Relaxed point defects in BaS (Pm-3m)

Each is one defect in a periodic cell, named by the atoms that it adds and removes. Nearby atoms may have rearranged, and its site needn't be the most stable one. Unless it was free, the lattice is the bulk crystal's, which may come from another functional.

One S vacancy (Ba27S26, charge +2), loosely relaxed in r2SCAN:
53
Lattice="11.5033 0 0 0 11.5033 0 0 0 11.5033" pbc="T T T"
Ba 7.675 0.007 0
Ba 7.661 3.836 0
Ba 0.002 7.675 0
Ba 3.829 7.666 0.005
Ba 7.668 7.676 0.003
S 5.547 1.912 1.911
S 9.794 1.919 1.911
S 1.919 5.547 1.907
S 5.764 5.762 1.908
S 9.578 5.766 1.908
S 5.763 9.574 1.915
S 9.577 9.576 1.911
S 1.916 9.794 1.914
Ba 7.682 3.828 3.828
Ba 0.005 7.672 3.827
Ba 3.835 7.669 3.829
Ba 7.673 7.664 3.823
Ba 7.663 11.5 3.828
Ba 3.941 3.928 3.915
Ba 11.424 3.933 3.92
Ba 3.918 11.408 3.929
Ba 11.398 11.413 3.922
S 1.918 1.916 5.535
S 9.592 5.75 5.747
S 5.758 5.755 5.747
S 9.584 9.581 5.747
S 5.763 1.913 5.756
S 9.577 1.917 5.756
S 1.924 5.767 5.755
S 1.915 9.578 5.757
S 5.75 9.588 5.751
Ba 3.828 0.009 7.674
Ba 7.67 0.007 7.668
Ba 0.008 3.825 7.661
Ba 3.833 3.838 7.653
Ba 7.671 3.826 7.665
Ba 0.008 7.664 7.665
Ba 3.828 7.677 7.669
Ba 7.671 7.669 7.664
Ba 0 11.498 7.663
S 5.762 1.918 9.571
S 9.579 1.917 9.573
S 1.914 5.761 9.573
S 5.749 5.756 9.582
S 9.584 5.754 9.58
S 1.919 9.573 9.573
S 5.754 9.585 9.583
S 9.586 9.586 9.582
S 1.918 1.914 9.787
Ba 3.92 3.921 11.397
Ba 11.401 3.929 11.404
Ba 3.934 11.403 11.411
Ba 11.415 11.41 11.402

One Ba vacancy (Ba26S27, charge -2), relaxed in r2SCAN:
53
Lattice="11.5033 0 0 0 11.5033 0 0 0 11.5033" pbc="T T T"
Ba 3.539 0.006 0.008
Ba 3.833 3.843 0.002
Ba 7.667 7.655 0.003
S 5.742 1.919 1.918
S 1.922 5.749 1.916
S 5.753 5.749 1.909
S 9.585 5.744 1.919
S 5.748 9.584 1.916
S 1.967 1.976 1.983
S 9.517 1.972 1.971
S 1.976 9.525 1.976
S 9.524 9.522 1.971
Ba 11.49 11.494 3.549
Ba 3.827 3.831 3.837
Ba 7.665 3.832 3.827
Ba 11.497 3.832 3.84
Ba 0.013 7.657 3.832
Ba 3.846 7.667 3.823
Ba 7.683 7.669 3.834
Ba 3.827 11.5 3.848
Ba 7.654 11.499 3.826
S 5.751 1.909 5.748
S 9.582 1.919 5.744
S 1.91 5.749 5.747
S 5.749 5.749 5.749
S 5.752 9.589 5.749
S 9.585 9.581 5.745
S 1.918 1.916 5.755
S 9.59 5.75 5.752
S 1.921 9.579 5.752
Ba 7.683 11.494 7.649
Ba 3.857 0.005 7.676
Ba 3.828 3.835 7.672
Ba 7.665 3.823 7.664
Ba 11.499 3.842 7.666
Ba 3.827 7.673 7.66
Ba 7.665 7.662 7.67
Ba 11.497 7.67 7.66
Ba 0.017 0.008 7.951
S 1.979 1.98 9.53
S 9.525 1.972 9.521
S 1.981 9.528 9.525
S 9.53 9.523 9.516
S 5.754 1.916 9.582
S 5.75 5.749 9.588
S 9.58 5.749 9.582
S 1.917 5.757 9.577
S 5.756 9.578 9.578
Ba 11.498 3.551 11.502
Ba 7.661 3.828 11.496
Ba 3.84 7.669 11.495
Ba 0 7.954 11.5
Ba 7.941 11.49 11.491

S in place of one Ba atom (Ba26S28, charge +2), relaxed in r2SCAN:
54
Lattice="11.5033 0 0 0 11.5033 0 0 0 11.5033" pbc="T T T"
Ba 3.953 7.659 0.058
S 10.816 0.65 1.013
S 1.09 1.416 1.777
S 5.516 1.864 1.831
S 9.442 1.998 1.775
S 10.109 10.365 1.81
S 1.955 5.437 1.882
S 5.806 5.701 1.894
S 9.659 5.945 1.868
S 6.128 9.505 1.924
S 2.163 9.396 1.993
Ba 3.934 3.888 3.821
Ba 11.495 3.864 3.845
Ba 0.251 7.558 3.809
Ba 3.968 11.362 3.798
Ba 7.62 3.858 3.905
Ba 7.729 7.532 3.886
Ba 4.008 7.621 3.918
Ba 7.679 11.467 3.885
Ba 0.147 11.371 4.45
S 2.086 1.948 5.561
S 9.554 9.472 5.621
S 5.846 1.89 5.669
S 9.639 1.893 5.718
S 1.961 5.722 5.709
S 5.826 5.714 5.731
S 9.653 5.685 5.687
S 5.782 9.596 5.723
S 2.014 9.475 5.82
Ba 7.678 0.065 7.608
Ba 0.144 3.801 7.557
Ba 3.977 3.767 7.572
Ba 11.416 7.67 7.598
Ba 3.812 11.454 7.588
Ba 7.817 3.891 7.65
Ba 3.759 7.611 7.746
Ba 7.586 7.736 7.653
Ba 11.427 0.026 8.442
S 5.716 1.88 9.496
S 1.974 2.041 9.544
S 5.758 5.719 9.54
S 9.585 5.783 9.493
S 1.964 9.536 9.549
S 9.456 2.033 9.601
S 1.898 5.812 9.564
S 9.454 9.507 9.607
S 5.671 9.56 9.565
Ba 3.831 3.917 11.312
Ba 11.418 4.042 11.284
Ba 7.46 11.429 11.299
Ba 7.484 3.792 11.365
Ba 7.679 7.5 11.375
Ba 0.115 7.985 11.409
Ba 3.486 11.472 11.373

S in place of one Ba atom (Ba26S28, charge -4), relaxed in r2SCAN:
54
Lattice="11.5033 0 0 0 11.5033 0 0 0 11.5033" pbc="T T T"
Ba 3.823 7.648 0.004
Ba 11.489 8.294 0.008
Ba 3.207 11.49 0.011
S 5.745 1.944 1.944
S 1.946 5.756 1.939
S 5.756 5.751 1.9
S 9.564 5.763 1.943
S 5.743 9.56 1.938
S 2.075 2.084 2.075
S 9.42 2.087 2.067
S 2.071 9.427 2.088
S 9.414 9.431 2.073
Ba 11.49 0.01 3.204
Ba 3.841 3.881 3.846
Ba 11.49 3.852 3.824
Ba 7.672 7.624 3.849
Ba 7.647 11.481 3.821
Ba 3.824 0.024 3.855
Ba 7.635 3.831 3.856
Ba 0.022 7.674 3.853
Ba 3.879 7.674 3.855
S 1.947 1.95 5.749
S 9.559 1.943 5.735
S 1.904 5.754 5.747
S 5.754 5.752 5.748
S 5.755 9.602 5.746
S 9.561 9.556 5.745
S 5.751 1.903 5.75
S 9.603 5.75 5.75
S 1.949 9.562 5.764
Ba 7.677 0.023 7.642
Ba 0.023 3.831 7.646
Ba 3.879 3.833 7.641
Ba 3.835 7.627 7.649
Ba 7.629 7.67 7.641
Ba 7.671 3.878 7.65
Ba 11.482 7.654 7.672
Ba 3.854 11.481 7.676
Ba 0.011 11.495 8.292
S 2.097 2.063 9.421
S 9.441 2.086 9.41
S 2.074 9.408 9.432
S 9.42 9.431 9.42
S 5.774 1.945 9.557
S 1.944 5.729 9.553
S 5.75 5.753 9.596
S 9.56 5.763 9.559
S 5.747 9.56 9.553
S -0.001 0 11.5
Ba 8.293 0.016 11.485
Ba 0.012 3.21 11.488
Ba 3.857 3.828 11.496
Ba 7.678 3.857 11.502
Ba 7.643 7.678 11.495

S in place of one Ba atom (Ba26S28, charge +1, atomic moments summing to 0.6 μB), relaxed in r2SCAN:
54
Lattice="11.5033 0 0 0 11.5033 0 0 0 11.5033" pbc="T T T"
Ba 4.007 7.778 0.014
S 10.701 0.019 1.067
S 9.651 1.649 1.808
S 9.743 9.843 1.818
S 5.827 1.905 1.898
S 5.76 5.722 1.892
S 9.589 5.723 1.892
S 1.945 5.799 1.886
S 5.961 9.513 1.909
S 1.902 2.094 1.967
S 2.031 9.509 1.975
Ba 3.824 3.827 3.823
Ba 0.01 3.934 3.807
Ba 0.13 7.67 3.845
Ba 3.937 11.499 3.759
Ba 7.565 3.846 3.882
Ba 7.661 7.536 3.868
Ba 3.921 7.662 3.858
Ba 7.631 11.456 3.868
Ba 0.174 0.039 4.119
S 9.602 1.976 5.62
S 9.58 9.571 5.631
S 5.793 1.904 5.711
S 1.926 5.742 5.692
S 5.78 5.739 5.721
S 9.609 5.767 5.713
S 5.757 9.594 5.701
S 2.012 1.928 5.753
S 1.957 9.546 5.771
Ba 7.697 0.099 7.578
Ba 0.097 3.813 7.557
Ba 7.789 3.944 7.644
Ba 11.418 7.663 7.602
Ba 7.591 7.775 7.619
Ba 3.832 11.442 7.615
Ba 3.928 3.763 7.655
Ba 3.756 7.599 7.68
Ba 11.481 11.492 8.278
S 1.952 2.024 9.526
S 9.459 2.001 9.519
S 9.639 5.731 9.539
S 1.996 9.512 9.546
S 9.486 9.476 9.526
S 5.725 9.574 9.527
S 5.709 1.902 9.557
S 1.93 5.76 9.556
S 5.792 5.75 9.567
Ba 11.484 3.708 11.348
Ba 7.54 11.424 11.32
Ba 7.551 3.784 11.416
Ba 7.751 7.517 11.39
Ba 0.151 7.809 11.39
Ba 3.359 0.096 11.472
Ba 3.79 3.931 11.477

S in place of one Ba atom (Ba26S28, charge -3, atomic moments summing to 0.6 μB), loosely relaxed in r2SCAN:
54
Lattice="11.5033 0 0 0 11.5033 0 0 0 11.5033" pbc="T T T"
Ba 7.764 4.008 0.012
Ba 3.756 7.487 0.005
Ba 11.456 8.115 0.049
S 11.487 11.487 0.025
Ba 3.391 11.358 0.13
S 5.732 1.884 1.919
S 1.915 5.734 1.896
S 5.764 5.728 1.924
S 9.584 5.891 1.935
S 5.704 9.54 1.936
S 9.461 9.604 1.948
S 9.407 2.177 1.983
S 2.057 2.063 2.056
S 2.027 9.417 2.157
Ba 11.441 0.129 3.314
Ba 11.417 3.979 3.742
Ba 7.564 11.479 3.715
Ba 3.774 3.889 3.838
Ba 7.744 7.625 3.836
Ba 7.564 3.785 3.874
Ba 3.925 7.681 3.858
Ba 3.743 0.03 3.989
Ba 0.064 7.781 3.961
S 9.553 1.941 5.637
S 1.911 5.757 5.722
S 5.778 9.587 5.742
S 9.593 9.586 5.708
S 1.903 1.929 5.779
S 5.728 1.921 5.753
S 5.748 5.747 5.753
S 9.576 5.753 5.766
S 1.95 9.579 5.865
Ba 7.775 0.079 7.503
Ba 11.493 3.746 7.533
Ba 3.822 7.585 7.649
Ba 7.626 7.728 7.639
Ba 3.833 3.764 7.65
Ba 7.651 3.934 7.676
Ba 11.485 7.541 7.736
Ba 3.961 11.423 7.777
Ba 0.075 11.388 8.205
S 9.509 2.107 9.342
S 9.439 9.461 9.422
S 2.076 1.89 9.535
S 1.928 5.592 9.54
S 2.083 9.316 9.517
S 5.84 1.961 9.552
S 5.746 5.769 9.583
S 9.581 5.787 9.598
S 5.771 9.605 9.587
Ba 8.121 0.149 11.367
Ba 0.068 3.385 11.436
Ba 3.968 3.706 11.499
Ba 7.563 7.795 11.486

Ba in place of one S atom (Ba28S26, charge +4), relaxed in r2SCAN:
54
Lattice="11.5033 0 0 0 11.5033 0 0 0 11.5033" pbc="T T T"
Ba 7.665 7.673 0.021
Ba 1.914 1.918 1.918
S 5.231 1.919 1.91
S 10.136 1.923 1.917
S 1.919 5.231 1.909
S 5.77 5.769 1.91
S 9.569 5.771 1.912
S 5.768 9.569 1.92
S 9.567 9.569 1.912
S 1.918 10.134 1.918
Ba 7.669 7.659 3.813
Ba 7.677 3.863 3.868
Ba 3.876 7.674 3.875
Ba 11.468 7.672 3.86
Ba 7.668 11.451 3.873
Ba 4.044 4.041 4.02
Ba 11.313 4.043 4.029
Ba 4.035 11.311 4.036
Ba 11.305 11.31 4.032
S 1.92 1.926 5.2
S 5.771 1.919 5.765
S 9.571 1.917 5.768
S 1.924 5.771 5.763
S 5.786 5.782 5.778
S 9.559 5.779 5.778
S 1.917 9.572 5.769
S 5.777 9.56 5.785
S 9.56 9.555 5.775
Ba 7.663 0.025 7.67
Ba 7.669 3.817 7.669
Ba 3.878 3.879 7.658
Ba 11.47 3.863 7.666
Ba 0.021 7.66 7.662
Ba 3.812 7.67 7.674
Ba 7.674 7.673 7.663
Ba 3.867 11.47 7.674
Ba 11.458 11.451 7.674
S 5.763 1.921 9.566
S 9.569 1.919 9.568
S 1.915 5.764 9.563
S 5.782 5.79 9.553
S 9.557 5.78 9.55
S 1.916 9.569 9.571
S 5.782 9.556 9.554
S 9.551 9.559 9.558
S 1.916 1.915 10.111
Ba 4.031 4.035 11.292
Ba 11.303 4.036 11.301
Ba 4.037 11.301 11.305
Ba 11.303 11.305 11.304
Ba 7.665 3.882 11.459
Ba 3.868 7.667 11.47
Ba 11.462 7.667 11.452
Ba 7.662 11.474 11.464

Ba in place of one S atom (Ba28S26, charge +5, atomic moments summing to 0.6 μB), loosely relaxed in r2SCAN:
54
Lattice="11.5033 0 0 0 11.5033 0 0 0 11.5033" pbc="T T T"
Ba 7.66 7.679 0.001
Ba 1.913 1.917 1.919
S 5.256 1.919 1.909
S 10.098 1.922 1.915
S 1.922 5.257 1.908
S 5.766 5.764 1.912
S 9.565 5.777 1.911
S 5.773 9.564 1.918
S 9.572 9.576 1.914
S 1.919 10.099 1.917
Ba 7.672 7.654 3.827
Ba 11.486 7.683 3.848
Ba 7.674 3.841 3.858
Ba 3.872 7.677 3.877
Ba 7.668 11.455 3.871
Ba 4.051 4.053 4.036
Ba 11.301 4.054 4.04
Ba 4.048 11.299 4.043
Ba 11.296 11.306 4.048
S 1.924 1.925 5.237
S 5.769 1.919 5.761
S 9.571 1.916 5.772
S 1.924 5.774 5.765
S 5.795 5.785 5.778
S 9.554 5.786 5.783
S 9.554 9.545 5.779
S 1.918 9.576 5.767
S 5.783 9.556 5.791
Ba 7.657 0.016 7.671
Ba 7.675 3.83 7.667
Ba 11.484 3.845 7.67
Ba 3.878 3.88 7.655
Ba 0.013 7.652 7.657
Ba 3.828 7.677 7.677
Ba 7.668 7.671 7.669
Ba 3.851 11.485 7.668
Ba 11.455 11.451 7.674
S 9.554 5.784 9.543
S 5.766 1.922 9.562
S 9.568 1.918 9.574
S 1.918 5.763 9.566
S 5.782 5.794 9.552
S 1.914 9.566 9.568
S 5.784 9.555 9.55
S 9.545 9.555 9.552
S 1.918 1.916 10.083
Ba 4.047 4.043 11.276
Ba 11.292 4.047 11.289
Ba 4.046 11.289 11.291
Ba 11.295 11.293 11.293
Ba 7.668 3.88 11.463
Ba 3.851 7.661 11.483
Ba 11.464 7.666 11.452
Ba 7.669 11.492 11.475
